Relaxed structures from a DFT study of the reaction O-H* + O-Hf(OMe)3* → (O)2Hf(OMe)2* + MeOH (later ligand exchange; following O-H* + Hf(OMe)4 → O-Hf(OMe)3* + MeOH; the grafted Hf is bonded to two O of the surface) on hydroxylated monoclinic HfO2(-111), with 2.3 terminal OH and 2.3 bridging OH per nm²

They can include metastable forms and reference structures, such as a clean host or a free molecule. Learned potentials proposed many of the starting structures, and made any amorphous part.

A slab (C2H16Hf37O80), relaxed in r2SCAN+rVV10 with the first 45 atoms held:
135
Lattice="11.8704 0 0 -4.9449 11.0328 0 0 0 27.5" pbc="T T F"
H 5.751 0.775 6.004
H 0.148 4.439 6
H 6.411 8.122 6.001
O 6.536 0.742 6.556
O 0.933 4.409 6.553
O 7.196 8.091 6.554
H 7.313 2.317 6.789
H 1.708 5.995 6.787
H -3.897 9.674 6.787
O 7.827 3.063 7.194
O 2.221 6.74 7.193
O -3.384 10.418 7.194
O 10.59 0.437 7.717
O 4.985 4.115 7.717
O -0.62 7.793 7.717
O 4.18 0.523 7.891
O -1.425 4.201 7.891
O 4.84 7.878 7.891
O 1.743 1.992 8.309
Hf 9.5 2.307 8.263
O 8.008 5.67 8.308
Hf 3.895 5.984 8.263
O 2.403 9.348 8.307
Hf -1.71 9.662 8.263
Hf 6.26 0.164 8.485
O 8.253 0.694 8.528
Hf 3.756 2.563 8.468
Hf 0.655 3.841 8.484
O 2.648 4.372 8.528
Hf -1.849 6.241 8.467
Hf 6.92 7.519 8.484
O -2.957 8.05 8.527
Hf 4.416 9.918 8.467
Hf 0.508 0.409 8.787
Hf 6.774 4.087 8.787
Hf 1.168 7.764 8.787
O 5.817 2.116 9.188
O 0.213 5.793 9.187
O 6.478 9.47 9.187
O -0.556 2.245 9.378
O 5.71 5.923 9.378
O 0.104 9.6 9.378
O 8.502 3.201 9.728
O 2.897 6.879 9.728
O -2.708 10.556 9.728
O 3.698 2.753 10.429
O -1.902 6.484 10.436
O 4.37 10.152 10.434
O 6.611 0.137 10.803
O 1.01 3.834 10.78
O 7.292 7.511 10.792
O 0.201 0.299 10.945
O 6.469 3.98 10.943
O 0.866 7.671 10.947
Hf 5.496 1.974 11.294
Hf -0.132 5.673 11.309
Hf 6.158 9.329 11.289
Hf -0.266 2.292 11.536
Hf 6.013 5.97 11.538
O 4.882 7.763 11.544
O -1.393 4.09 11.556
Hf 0.389 9.645 11.606
O 4.229 0.405 11.654
O 9.638 1.673 11.701
Hf 8.51 3.495 11.744
O 4.04 5.344 11.686
Hf 2.917 7.143 11.714
O -1.569 9.05 11.744
Hf -2.707 10.853 11.76
Hf 8.368 0.132 11.996
Hf 2.748 3.797 11.968
Hf -2.83 7.473 12.034
O 1.761 1.806 12.337
O 8.043 5.479 12.341
O 2.468 9.133 12.314
O 7.237 1.945 12.492
O 1.631 5.643 12.495
O -3.976 9.311 12.513
O 4.516 2.937 12.843
O -1.072 6.636 12.874
O 5.173 10.28 12.873
O -0.263 2.638 13.557
O 6.027 6.356 13.557
O 0.517 9.961 13.696
O 8.845 3.512 13.874
O 3.267 7.194 13.864
O -2.425 10.931 13.944
O 2.432 3.718 14.049
O -3.197 7.342 14.149
O 3.075 11.022 14.134
Hf 2.238 8.972 14.361
Hf 1.448 1.731 14.48
Hf 7.769 5.368 14.464
O 6.47 3.843 14.7
Hf 7.636 2.016 14.816
Hf 4.503 3.274 14.786
O 0.028 5.076 14.833
Hf 1.998 5.62 14.811
Hf -3.614 9.347 14.834
Hf 5.154 10.574 14.826
O 0.206 0.146 14.866
Hf -1.099 6.852 14.92
O 5.672 1.45 14.955
O 0.983 7.498 14.998
O 6.291 8.773 14.974
Hf -1.267 3.465 15.065
Hf 5.031 7.153 15.055
Hf -0.648 11.002 15.075
O -1.495 8.897 15.231
O 9.707 1.523 15.359
O 4.086 5.278 15.407
O 3.232 1.784 15.508
O -2.356 5.26 15.529
O 3.887 8.99 15.582
O 0.416 2.701 16.112
O 6.681 6.296 16.121
H 0.956 3.433 16.508
O 7.687 2.588 16.724
O 1.795 4.978 16.737
H 7.2 6.903 16.664
O -3.476 9.357 16.819
O -0.412 10.514 16.944
O -1.072 7.109 17.103
H 2.615 4.914 17.234
H 8.309 2.174 17.327
Hf -1.645 9.06 17.443
H -0.145 5.439 17.878
H -1.931 5.463 18.018
C -1.019 6.061 18.078
H -0.934 6.495 19.075
O -1.709 9.008 19.367
C -1.767 9.024 20.758
H -2.787 9.23 21.099
H -1.458 8.057 21.17
H -1.105 9.795 21.164

A slab (C2H16Hf37O80), relaxed in r2SCAN+rVV10 with the first 45 atoms held:
135
Lattice="11.8704 0 0 -4.9449 11.0328 0 0 0 27.5" pbc="T T F"
H 5.751 0.775 6.004
H 0.148 4.439 6
H 6.411 8.122 6.001
O 6.536 0.742 6.556
O 0.933 4.409 6.553
O 7.196 8.091 6.554
H 7.313 2.317 6.789
H 1.708 5.995 6.787
H -3.897 9.674 6.787
O 7.827 3.063 7.194
O 2.221 6.74 7.193
O -3.384 10.418 7.194
O 10.59 0.437 7.717
O 4.985 4.115 7.717
O -0.62 7.793 7.717
O 4.18 0.523 7.891
O -1.425 4.201 7.891
O 4.84 7.878 7.891
O 1.743 1.992 8.309
Hf 9.5 2.307 8.263
O 8.008 5.67 8.308
Hf 3.895 5.984 8.263
O 2.403 9.348 8.307
Hf -1.71 9.662 8.263
Hf 6.26 0.164 8.485
O 8.253 0.694 8.528
Hf 3.756 2.563 8.468
Hf 0.655 3.841 8.484
O 2.648 4.372 8.528
Hf -1.849 6.241 8.467
Hf 6.92 7.519 8.484
O -2.957 8.05 8.527
Hf 4.416 9.918 8.467
Hf 0.508 0.409 8.787
Hf 6.774 4.087 8.787
Hf 1.168 7.764 8.787
O 5.817 2.116 9.188
O 0.213 5.793 9.187
O 6.478 9.47 9.187
O -0.556 2.245 9.378
O 5.71 5.923 9.378
O 0.104 9.6 9.378
O 8.502 3.201 9.728
O 2.897 6.879 9.728
O -2.708 10.556 9.728
O 3.695 2.766 10.432
O -1.906 6.462 10.441
O 4.368 10.125 10.434
O 6.617 0.148 10.784
O 1.003 3.836 10.788
O 7.285 7.51 10.797
O 0.206 0.295 10.942
O 6.463 3.973 10.935
O 0.871 7.654 10.947
Hf 5.489 1.977 11.295
Hf -0.132 5.672 11.318
Hf 6.164 9.327 11.299
Hf -0.267 2.282 11.544
Hf 5.995 5.963 11.521
Hf 0.398 9.632 11.546
O 4.221 0.415 11.608
O -1.385 4.086 11.604
O 4.883 7.769 11.6
O 9.63 1.678 11.678
Hf 8.516 3.487 11.739
O 4.011 5.357 11.668
O -1.575 9.039 11.7
Hf 2.909 7.167 11.76
Hf -2.699 10.852 11.754
Hf 8.366 0.111 11.981
Hf 2.745 3.797 11.977
Hf -2.82 7.463 12.035
O 1.748 1.808 12.346
O 8.023 5.47 12.326
O 2.456 9.143 12.353
O 7.241 1.95 12.501
O 1.618 5.627 12.536
O -3.959 9.296 12.526
O 4.528 2.999 12.839
O 5.219 10.361 12.847
O -1.066 6.647 12.887
O -0.292 2.557 13.595
O 5.957 6.21 13.555
O 0.439 9.939 13.554
O 8.822 3.534 13.911
O 3.217 7.197 13.94
O -2.428 10.944 13.909
O 2.398 3.659 14.08
O 3.102 11.012 14.087
O -3.179 7.301 14.162
Hf 7.669 5.311 14.437
Hf 1.466 1.692 14.513
Hf 2.157 9.045 14.509
O 5.602 1.4 14.719
O 6.253 8.741 14.724
Hf 7.588 1.921 14.796
Hf 4.478 3.207 14.8
Hf 1.98 5.597 14.805
Hf -3.618 9.308 14.813
Hf 5.16 10.552 14.811
O -0.088 5.094 14.904
Hf -1.076 6.958 14.945
O 0.235 0.098 15.026
O 6.485 3.739 14.961
O 0.925 7.458 14.994
Hf -0.593 10.846 15.002
Hf -1.277 3.434 15.069
Hf 5.047 7.125 15.066
O -1.509 8.991 15.209
O 9.657 1.565 15.429
O 4.052 5.23 15.4
O 3.264 1.68 15.577
O 3.935 9.018 15.595
O 9.262 5.292 15.771
O 0.411 2.695 16.12
O 6.715 6.319 16.063
O 1.07 10.071 16.087
H 0.939 3.444 16.508
H 1.577 10.815 16.502
O 7.29 1.363 16.73
O 1.777 4.944 16.728
O -3.742 8.692 16.712
O -1.384 7.084 17.109
H 2.616 4.853 17.187
Hf 8.378 6.845 17.152
H 8.085 1.311 17.267
H -0.673 5.291 17.927
H 0.427 6.666 18.004
C -0.62 6.376 18.083
O 8.023 6.427 18.977
H -0.994 6.61 19.083
C 7.566 6.392 20.298
H 6.599 6.893 20.387
H 7.453 5.356 20.628
H 8.278 6.893 20.96

A slab (C2H16Hf37O80), relaxed in r2SCAN+rVV10 with the first 45 atoms held:
135
Lattice="11.8704 0 0 -4.9449 11.0328 0 0 0 27.5" pbc="T T F"
H 5.751 0.775 6.004
H 0.148 4.439 6
H 6.411 8.122 6.001
O 6.536 0.742 6.556
O 0.933 4.409 6.553
O 7.196 8.091 6.554
H 7.313 2.317 6.789
H 1.708 5.995 6.787
H -3.897 9.674 6.787
O 7.827 3.063 7.194
O 2.221 6.74 7.193
O -3.384 10.418 7.194
O 10.59 0.437 7.717
O 4.985 4.115 7.717
O -0.62 7.793 7.717
O 4.18 0.523 7.891
O -1.425 4.201 7.891
O 4.84 7.878 7.891
O 1.743 1.992 8.309
Hf 9.5 2.307 8.263
O 8.008 5.67 8.308
Hf 3.895 5.984 8.263
O 2.403 9.348 8.307
Hf -1.71 9.662 8.263
Hf 6.26 0.164 8.485
O 8.253 0.694 8.528
Hf 3.756 2.563 8.468
Hf 0.655 3.841 8.484
O 2.648 4.372 8.528
Hf -1.849 6.241 8.467
Hf 6.92 7.519 8.484
O -2.957 8.05 8.527
Hf 4.416 9.918 8.467
Hf 0.508 0.409 8.787
Hf 6.774 4.087 8.787
Hf 1.168 7.764 8.787
O 5.817 2.116 9.188
O 0.213 5.793 9.187
O 6.478 9.47 9.187
O -0.556 2.245 9.378
O 5.71 5.923 9.378
O 0.104 9.6 9.378
O 8.502 3.201 9.728
O 2.897 6.879 9.728
O -2.708 10.556 9.728
O 3.701 2.794 10.424
O -1.913 6.445 10.437
O 4.384 10.139 10.442
O 6.621 0.141 10.785
O 1.003 3.836 10.787
O 7.294 7.529 10.816
O 6.462 3.982 10.939
O 0.865 7.662 10.947
O 0.214 0.285 10.955
Hf 5.496 1.982 11.285
Hf -0.129 5.667 11.331
Hf 6.151 9.329 11.287
O 4.22 0.418 11.546
Hf -0.268 2.283 11.543
Hf 6.003 5.975 11.536
O -1.39 4.075 11.602
O 4.871 7.776 11.563
Hf 0.39 9.639 11.575
O 9.637 1.651 11.686
O 4.035 5.372 11.724
O -1.6 9.046 11.702
Hf -2.669 10.886 11.733
Hf 8.509 3.466 11.75
Hf 2.896 7.182 11.757
Hf 8.355 0.109 12.001
Hf 2.746 3.815 11.972
Hf -2.776 7.422 12.027
O 1.769 1.825 12.33
O 2.446 9.167 12.335
O 8.023 5.451 12.353
O 7.224 1.928 12.477
O 1.622 5.645 12.514
O -3.957 9.305 12.583
O 4.496 2.944 12.837
O -1.063 6.642 12.879
O 5.236 10.272 12.908
O -0.277 2.536 13.577
O 6.023 6.402 13.56
O 0.38 9.946 13.578
O 8.818 3.442 13.882
O 3.143 7.22 13.944
O -2.346 10.973 13.888
O 8.05 0.009 14.111
O 2.415 3.713 14.074
O -3.19 7.292 14.169
Hf 1.492 1.73 14.491
Hf 7.723 5.317 14.461
Hf 2.129 9.109 14.493
Hf -3.549 9.337 14.599
O 6.446 3.811 14.732
Hf 7.6 1.959 14.835
Hf 4.473 3.265 14.782
O -0.029 5.053 14.8
Hf 1.953 5.635 14.837
O 5.615 1.456 14.866
Hf 5.211 10.568 14.86
O 0.32 0.097 14.983
Hf -1.272 3.406 15.07
Hf -1.232 6.744 15.068
Hf 5.01 7.164 15.058
O 6.437 8.775 15.172
Hf -0.599 10.947 15.157
O 0.901 7.513 15.284
O -1.616 8.977 15.345
O 9.715 1.494 15.43
O 4.066 5.301 15.394
O 3.982 9.01 15.523
O 3.248 1.765 15.573
O 9.422 5.137 15.566
O 1.126 9.995 16.004
O 0.432 2.693 16.109
O 6.621 6.216 16.117
H 0.946 3.44 16.516
O 1.771 4.962 16.745
O 7.502 2.272 16.789
H 7.162 6.69 16.755
O -1.092 7.043 17.023
Hf 0.011 8.629 17.105
H 2.589 4.899 17.245
O -1.038 10.484 17.278
H 8.209 1.973 17.363
H 5.347 0.817 17.951
C 4.35 0.445 18.214
H 3.642 1.276 18.203
O 1.002 8.453 18.731
H 4.389 0.017 19.218
H 1.856 6.81 19.622
C 1.469 7.802 19.877
H 2.271 8.384 20.341
H 0.664 7.676 20.607

A slab (C2H16Hf37O80), relaxed in r2SCAN+rVV10 with the first 45 atoms held:
135
Lattice="11.8704 0 0 -4.9449 11.0328 0 0 0 27.5" pbc="T T F"
H 5.751 0.775 6.004
H 0.148 4.439 6
H 6.411 8.122 6.001
O 6.536 0.742 6.556
O 0.933 4.409 6.553
O 7.196 8.091 6.554
H 7.313 2.317 6.789
H 1.708 5.995 6.787
H -3.897 9.674 6.787
O 7.827 3.063 7.194
O 2.221 6.74 7.193
O -3.384 10.418 7.194
O 10.59 0.437 7.717
O 4.985 4.115 7.717
O -0.62 7.793 7.717
O 4.18 0.523 7.891
O -1.425 4.201 7.891
O 4.84 7.878 7.891
O 1.743 1.992 8.309
Hf 9.5 2.307 8.263
O 8.008 5.67 8.308
Hf 3.895 5.984 8.263
O 2.403 9.348 8.307
Hf -1.71 9.662 8.263
Hf 6.26 0.164 8.485
O 8.253 0.694 8.528
Hf 3.756 2.563 8.468
Hf 0.655 3.841 8.484
O 2.648 4.372 8.528
Hf -1.849 6.241 8.467
Hf 6.92 7.519 8.484
O -2.957 8.05 8.527
Hf 4.416 9.918 8.467
Hf 0.508 0.409 8.787
Hf 6.774 4.087 8.787
Hf 1.168 7.764 8.787
O 5.817 2.116 9.188
O 0.213 5.793 9.187
O 6.478 9.47 9.187
O -0.556 2.245 9.378
O 5.71 5.923 9.378
O 0.104 9.6 9.378
O 8.502 3.201 9.728
O 2.897 6.879 9.728
O -2.708 10.556 9.728
O 3.695 2.767 10.433
O -1.909 6.457 10.439
O 4.368 10.125 10.435
O 6.617 0.149 10.786
O 1.003 3.833 10.789
O 7.283 7.51 10.795
O 0.206 0.295 10.942
O 6.463 3.972 10.934
O 0.87 7.654 10.945
Hf 5.488 1.978 11.296
Hf -0.133 5.672 11.319
Hf 6.165 9.326 11.299
Hf -0.266 2.28 11.544
Hf 5.994 5.963 11.52
Hf 0.399 9.632 11.543
O 4.221 0.416 11.611
O -1.383 4.084 11.613
O 4.884 7.769 11.601
O 9.629 1.676 11.677
Hf 8.517 3.486 11.738
O 4.013 5.356 11.667
O -1.576 9.042 11.694
Hf 2.909 7.165 11.758
Hf -2.7 10.851 11.755
Hf 8.367 0.109 11.983
Hf 2.744 3.798 11.981
Hf -2.821 7.468 12.03
O 1.751 1.807 12.35
O 8.019 5.469 12.325
O 2.457 9.141 12.352
O 7.243 1.951 12.502
O 1.62 5.628 12.53
O -3.961 9.298 12.527
O 4.528 3.001 12.843
O -1.07 6.656 12.876
O 5.221 10.356 12.852
O -0.295 2.529 13.597
O 5.953 6.211 13.558
O 0.443 9.939 13.55
O 8.821 3.537 13.917
O 3.216 7.194 13.942
O -2.429 10.935 13.912
O 2.398 3.66 14.086
O 3.101 11.01 14.087
O -3.181 7.308 14.152
Hf 7.666 5.314 14.43
Hf 1.469 1.686 14.516
Hf 2.155 9.041 14.505
O 5.603 1.403 14.718
O 6.26 8.737 14.748
Hf 7.589 1.92 14.792
Hf 4.476 3.209 14.805
O -0.089 5.076 14.84
Hf 1.971 5.601 14.812
Hf -3.612 9.298 14.83
Hf 5.163 10.549 14.816
Hf -1.088 6.935 14.941
O 0.241 0.091 15.043
O 6.486 3.741 14.96
O 0.916 7.459 14.995
Hf -0.591 10.847 14.993
Hf -1.27 3.429 15.061
Hf 5.041 7.12 15.072
O -1.491 8.989 15.22
O 9.656 1.559 15.428
O 4.041 5.23 15.416
O 3.266 1.677 15.578
O 3.934 9.014 15.594
O 9.278 5.323 15.753
O 0.414 2.701 16.119
O 6.718 6.309 16.064
O 1.077 10.08 16.084
H 0.922 3.459 16.514
H 1.585 10.83 16.489
O 7.288 1.364 16.729
O 1.707 5.009 16.74
O -3.71 8.666 16.732
O -1.382 7 17.091
Hf 8.378 6.808 17.162
H 8.083 1.313 17.265
H 2.517 4.942 17.253
H 0.289 8.109 17.605
C -0.736 7.95 17.94
H -1.265 8.908 17.911
O 7.998 6.431 18.992
H -0.732 7.566 18.963
H 6.607 5.759 20.342
C 7.489 6.404 20.293
H 7.206 7.409 20.619
H 8.241 6.013 20.984

A slab (C2H16Hf37O80), relaxed in r2SCAN+rVV10 with the first 45 atoms held:
135
Lattice="11.8704 0 0 -4.9449 11.0328 0 0 0 27.5" pbc="T T F"
H 5.751 0.775 6.004
H 0.148 4.439 6
H 6.411 8.122 6.001
O 6.536 0.742 6.556
O 0.933 4.409 6.553
O 7.196 8.091 6.554
H 7.313 2.317 6.789
H 1.708 5.995 6.787
H -3.897 9.674 6.787
O 7.827 3.063 7.194
O 2.221 6.74 7.193
O -3.384 10.418 7.194
O 10.59 0.437 7.717
O 4.985 4.115 7.717
O -0.62 7.793 7.717
O 4.18 0.523 7.891
O -1.425 4.201 7.891
O 4.84 7.878 7.891
O 1.743 1.992 8.309
Hf 9.5 2.307 8.263
O 8.008 5.67 8.308
Hf 3.895 5.984 8.263
O 2.403 9.348 8.307
Hf -1.71 9.662 8.263
Hf 6.26 0.164 8.485
O 8.253 0.694 8.528
Hf 3.756 2.563 8.468
Hf 0.655 3.841 8.484
O 2.648 4.372 8.528
Hf -1.849 6.241 8.467
Hf 6.92 7.519 8.484
O -2.957 8.05 8.527
Hf 4.416 9.918 8.467
Hf 0.508 0.409 8.787
Hf 6.774 4.087 8.787
Hf 1.168 7.764 8.787
O 5.817 2.116 9.188
O 0.213 5.793 9.187
O 6.478 9.47 9.187
O -0.556 2.245 9.378
O 5.71 5.923 9.378
O 0.104 9.6 9.378
O 8.502 3.201 9.728
O 2.897 6.879 9.728
O -2.708 10.556 9.728
O 3.694 2.748 10.428
O -1.903 6.458 10.442
O 4.36 10.124 10.43
O 6.604 0.141 10.786
O 1.005 3.822 10.781
O 7.289 7.515 10.799
O 0.207 0.291 10.94
O 6.473 3.98 10.939
O 0.863 7.658 10.945
Hf 5.496 1.974 11.285
Hf -0.117 5.655 11.295
Hf 6.149 9.331 11.291
Hf -0.277 2.271 11.536
Hf 6.009 5.961 11.54
O 4.225 0.41 11.642
O -1.382 4.087 11.601
O 4.883 7.772 11.585
Hf 0.388 9.629 11.584
O 9.622 1.679 11.669
O 4.021 5.362 11.67
O -1.587 9.027 11.706
Hf 8.507 3.514 11.768
Hf 2.912 7.179 11.753
Hf -2.688 10.839 11.75
Hf 8.357 0.121 11.97
Hf 2.756 3.804 11.955
Hf -2.839 7.443 12.028
O 1.777 1.777 12.35
O 8.035 5.489 12.373
O 2.426 9.156 12.357
O 7.226 1.944 12.497
O 1.628 5.635 12.496
O -3.976 9.309 12.532
O 4.556 3.017 12.817
O 5.193 10.349 12.839
O -1.053 6.635 12.875
O -0.278 2.531 13.562
O 5.97 6.253 13.55
O 0.366 9.879 13.626
O 8.82 3.457 13.893
O 3.193 7.201 13.919
O 2.415 3.676 14.032
O -2.388 10.874 13.988
O 3.085 11.022 14.077
O -3.127 7.367 14.161
Hf 1.473 1.702 14.484
Hf 2.129 9.013 14.504
Hf 7.66 5.423 14.615
O 5.613 1.423 14.734
O 6.243 8.79 14.747
Hf 7.612 1.939 14.777
Hf 4.502 3.271 14.763
O 0.015 5.013 14.755
Hf 2.012 5.605 14.765
Hf -3.715 9.327 14.755
Hf 5.109 10.573 14.801
O 0.203 0.131 14.935
Hf -1.076 6.73 14.87
Hf -1.284 3.415 15.033
O 6.513 3.753 14.982
Hf 5.071 7.119 15.098
O 0.907 7.413 15.052
Hf -0.556 10.967 15.102
O 4.038 5.231 15.393
O -1.458 8.905 15.422
O 9.656 1.555 15.452
O 3.277 1.775 15.522
O 9.522 5.225 15.552
O 3.917 9.029 15.59
O 6.633 6.353 16.022
O 0.433 2.687 16.097
O 1.153 10.06 16.088
H 0.944 3.451 16.471
H 1.68 10.789 16.502
O 7.31 1.371 16.738
O 1.749 4.991 16.721
O -3.665 9.117 16.812
H 8.131 1.339 17.237
H 2.595 4.895 17.168
Hf -1.868 8.922 17.291
O -1.145 10.791 17.345
O -1.141 7.046 17.394
H 0.904 6.816 17.7
H 5.221 1.161 17.907
H 3.513 1.661 18.08
C 4.216 0.835 18.188
C 0.016 7.174 18.22
H 0.212 8.241 18.498
H -0.125 6.614 19.147
H 4.231 0.502 19.229
